Computed properties of Hf6HgPb2 (P-62m)

Hf6HgPb2 was built from Zr6ZnBi2 (P-62m; itself a constructed crystal) by replacing Zr by Hf, then replacing Zn by Hg, then replacing Bi by Pb.

How was it computed?
The geometry is from r2SCAN (our DFT code, 500 eV cutoff) under symmetry constraints. Values from the hybrid HSE06 (our DFT code), PBEsol (our DFT code) and the machine-learned potential PET-OMAD-S follow a separate relaxation.

Computing times, on virtual CPUs of a shared AMD EPYC server
Method | k-points | One run
r2SCAN (our DFT code) | 5×5×8 | 87 s on 1 CPU
r2SCAN (VASP) | 5×5×8 | not given
PBEsol (our DFT code) | 5×5×8 | 57 s on 1 CPU
rMGGAC (VASP) | 5×5×8 | not given
r2SCAN+rVV10 (our DFT code) | 5×5×8 | 1.7 min on 1 CPU
HSE06 (our DFT code) | 5×5×8 | 82 s on 8 CPUs
HISS (our DFT code) | 5×5×8 | 78 s on 8 CPUs
PET-OMAD-S | n/a | under 1 s on 1 CPU
One run is the wall time to compute the 9-atom cell from scratch, at fixed geometry with those k-points, plus any analysis of its bands, orbitals and charges, which differs between methods.

HSE06 tends to make a metal's bands too wide and its moments too large, so a GGA is often nearer to measurement. The density of states is a broadened average over interpolated bands, and can be 20% or more from the value at the Fermi level itself.

Where are the atoms?
The crystal is hexagonal (P-62m). Its primitive cell in extended XYZ format, in Å:
9
Lattice="7.8426 0 0 -3.9213 6.7918 0 0 0 3.7913" pbc="T T T"
Hg 0 0 0
Hf 3.113 0 0
Hf 2.365 4.096 0
Hf -1.556 2.696 0
Hf 5.814 0 1.896
Hf 1.014 1.757 1.896
Hf -2.907 5.035 1.896
Pb 0 4.528 1.896
Pb 3.921 2.264 1.896

What is known of its stability?
At 0 K, PET-OMAD-S finds no imaginary vibration in a supercell of 36 atoms.

What does the calculation predict?
Formation energy (eV/atom): r2SCAN gives −0.091, HSE06 gives −0.098, PBEsol gives −0.082, PET-OMAD-S gives −0.069
Volume per atom (Å³): r2SCAN gives 22.44, HSE06 gives 22.55, PBEsol gives 21.93, PET-OMAD-S gives 21.78
Bulk modulus (GPa): PET-OMAD-S gives 111
Density of states within 0.4 eV of E_F (states/eV per atom): r2SCAN gives 0.65, HSE06 gives 0.51, PBEsol gives 0.74

It has no band gap in r2SCAN, and the states at the Fermi level are mainly Hf d. It has none in HSE06 or HISS either.